Relaxed structures: KTaO3/BaTiO3 on Ba0.5Pb0.5Sn0.25Ti0.75O3(001)

Each layer is strained to the substrate's lattice, and an alloy is one ordered cell. In a superlattice, the layers' middles were held while the interfaces relaxed.

Bulk BaTiO3, strained in its (001) plane, started from a⁻a⁻c⁻ tilts (BaTiO3), relaxed in r2SCAN:
{"group": "P4/mmm", "cell": {"a": 3.999, "c": 3.991}, "sites": [["Ba", "1d", 0.5, 0.5, 0.5], ["O", "1b", 0, 0, 0.5], ["O", "2f", 0, 0.5, 0], ["Ti", "1a", 0, 0, 0]]}

A superlattice of the two layers (11 Ba, 13 K, 72 O, 13 Ta and 11 Ti atoms), relaxed in r2SCAN:
120
Lattice="5.655 0 0 0 5.655 0 0 0 47.8652" pbc="T T T"
O 1.41 1.41 0.012
O 4.245 1.41 0.012
O 1.41 4.245 0.012
O 4.245 4.245 0.012
O 0 0 2.038
Ba 2.828 0 2.01
Ba 0 2.827 2.01
O 2.827 2.827 1.971
Ti 0 0 3.951
O 1.42 1.42 3.995
O 4.235 1.42 3.995
Ti 2.828 2.828 4.034
O 1.42 4.235 3.995
O 4.235 4.235 3.995
O 0 0 6.01
Ba 2.827 0 5.991
Ba 0 2.828 5.991
O 2.828 2.828 5.981
Ti 0 0 7.981
O 1.414 1.414 7.981
O 4.241 1.414 7.981
Ti 2.828 2.828 7.981
O 1.414 4.241 7.981
O 4.241 4.241 7.981
O 0 0 9.977
Ba 2.828 0 9.977
Ba 0 2.827 9.977
O 2.827 2.827 9.977
Ti 0 0 11.972
O 1.414 1.414 11.972
O 4.241 1.414 11.972
Ti 2.828 2.828 11.972
O 1.414 4.241 11.972
O 4.241 4.241 11.972
O 0 0 13.967
Ba 2.827 0 13.967
Ba 0 2.828 13.967
O 2.828 2.828 13.967
Ti 0 0 15.952
O 1.414 1.413 15.957
O 4.241 1.413 15.958
Ti 2.828 2.828 15.952
O 1.414 4.242 15.957
O 4.241 4.242 15.958
Ba 0 2.827 17.946
O 0 0 17.956
Ba 2.828 0 17.979
O 2.827 2.827 17.956
Ti 0 0 19.921
O 1.403 1.425 19.933
O 4.252 1.424 19.933
Ti 2.828 2.828 19.921
O 1.403 4.231 19.933
O 4.252 4.23 19.933
Ba 0 2.828 21.848
K 2.828 0 21.86
O 0 0 21.975
O 2.828 2.828 21.975
Ta 0 0 23.935
O 1.404 1.424 23.944
O 4.251 1.424 23.944
Ta 2.828 2.828 23.935
O 1.404 4.231 23.944
O 4.251 4.231 23.944
O 0 0 25.944
K 2.827 0 25.944
O 2.827 2.828 25.943
K 0 2.828 25.96
Ta 0 0 27.931
O 1.414 1.414 27.935
O 4.241 1.414 27.935
Ta 2.828 2.828 27.931
O 1.414 4.241 27.935
O 4.241 4.241 27.935
O 0 0 29.928
K 2.828 0 29.925
K 0 2.827 29.926
O 2.828 2.827 29.928
Ta 0 0 31.917
O 1.414 1.414 31.917
O 4.241 1.414 31.917
Ta 2.828 2.828 31.917
O 1.414 4.241 31.917
O 4.241 4.241 31.917
O 0 0 33.91
K 2.827 0 33.91
K 0 2.828 33.91
O 2.827 2.828 33.91
Ta 0 0 35.904
O 1.414 1.414 35.904
O 4.241 1.414 35.904
Ta 2.828 2.828 35.904
O 1.414 4.241 35.904
O 4.241 4.241 35.904
O 0 0 37.897
K 2.828 0 37.897
K 0 2.827 37.897
O 2.828 2.827 37.897
Ta 0 0 39.889
O 1.414 1.414 39.888
O 4.241 1.414 39.888
Ta 2.828 2.828 39.88
O 1.414 4.241 39.888
O 4.241 4.241 39.888
O 0 0 41.881
K 2.827 0 41.878
K 0 2.828 41.878
O 2.827 2.828 41.876
Ta 0 0 43.875
O 1.413 1.413 43.869
O 4.242 1.413 43.869
Ta 2.828 2.828 43.855
O 1.413 4.242 43.869
O 4.242 4.242 43.869
O 2.828 2.827 45.848
O 0 0 45.873
K 2.828 0 45.874
K 0 2.827 45.874
Ti 0 0 47.757
Ta 2.828 2.828 47.816
